Relaxed crystal structures

BaFeO3 (C2/c), relaxed in r2SCAN+U:
{"group": "C2/c", "cell": {"a": 5.739, "b": 9.91, "c": 5.02, "beta": 94.24}, "sites": [["Ba", "4e", 0, 0.6668, 0.25], ["Fe", "4a", 0, 0, 0], ["O", "4e", 0, 0.1462, 0.25], ["O", "8f", 0.227, 0.9234, 0.3103]]}

CdFeO3 (P-1), relaxed in r2SCAN+U:
{"group": "P-1", "cell": {"a": 5.964, "b": 5.671, "c": 5.67, "alpha": 54.42, "beta": 52.04, "gamma": 55.35}, "sites": [["Cd", "2i", 0.3628, 0.3675, 0.3681], ["Fe", "2i", 0.1557, 0.1616, 0.1549], ["O", "2i", 0.5806, 0.9589, 0.1904], ["O", "2i", 0.2072, 0.5367, 0.9691], ["O", "2i", 0.9677, 0.1875, 0.5651]]}
